Relaxed surfaces of FeCoMn4N4 (Cmmm)

Miller indices refer to the conventional cell with roughly a = 4.1 Å, b = 11.8 Å, c = 4.1 Å. A slab's termination, or an adsorbate's site, needn't be the most stable one. Unless it was free, the lattice is the bulk crystal's, which may come from another functional.

A (010) slab (2 Co, 2 Fe, 8 Mn and 8 N atoms), relaxed in r2SCAN:
20
Lattice="4.1621 0 0 0 4.1641 0 0 0 23.9486" pbc="T T F"
N 0 0 7.162
Mn 2.081 0 7.236
Mn 0 2.082 7.238
N 2.081 2.082 7.217
Fe 0 0 9.027
Co 2.081 2.082 9.051
N 0 0 10.902
Mn 2.081 0 10.942
Mn 0 2.082 10.937
N 2.081 2.082 10.884
Mn 0 0 13.006
N 2.081 0 13.047
Mn 2.081 2.082 13.012
N 0 2.082 13.065
Fe 2.081 0 14.922
Co 0 2.082 14.898
Mn 0 0 16.712
N 0 2.082 16.732
Mn 2.081 2.082 16.711
N 2.081 0 16.786
